Relaxed surfaces of CTa2S2Pb2 (R-3m)

Miller indices refer to the conventional cell with roughly a = 3.3 Å, c = 44.2 Å. A slab's termination, or an adsorbate's site, needn't be the most stable one. Unless it was free, the lattice is the bulk crystal's, which may come from another functional.

A (0001) slab (1 C, 2 Pb, 2 S and 2 Ta atoms), relaxed in r2SCAN+rVV10 with the first 2 atoms held:
7
Lattice="3.3197 0 0 -1.6599 2.875 0 0 0 26.519" pbc="T T F"
S 1.66 0.958 13.568
Ta 0 1.917 15.171
Pb 0 0 7.551
Pb 1.66 0.958 10.468
C 0 0 16.324
Ta 1.66 0.958 17.489
S 0 1.917 19.076
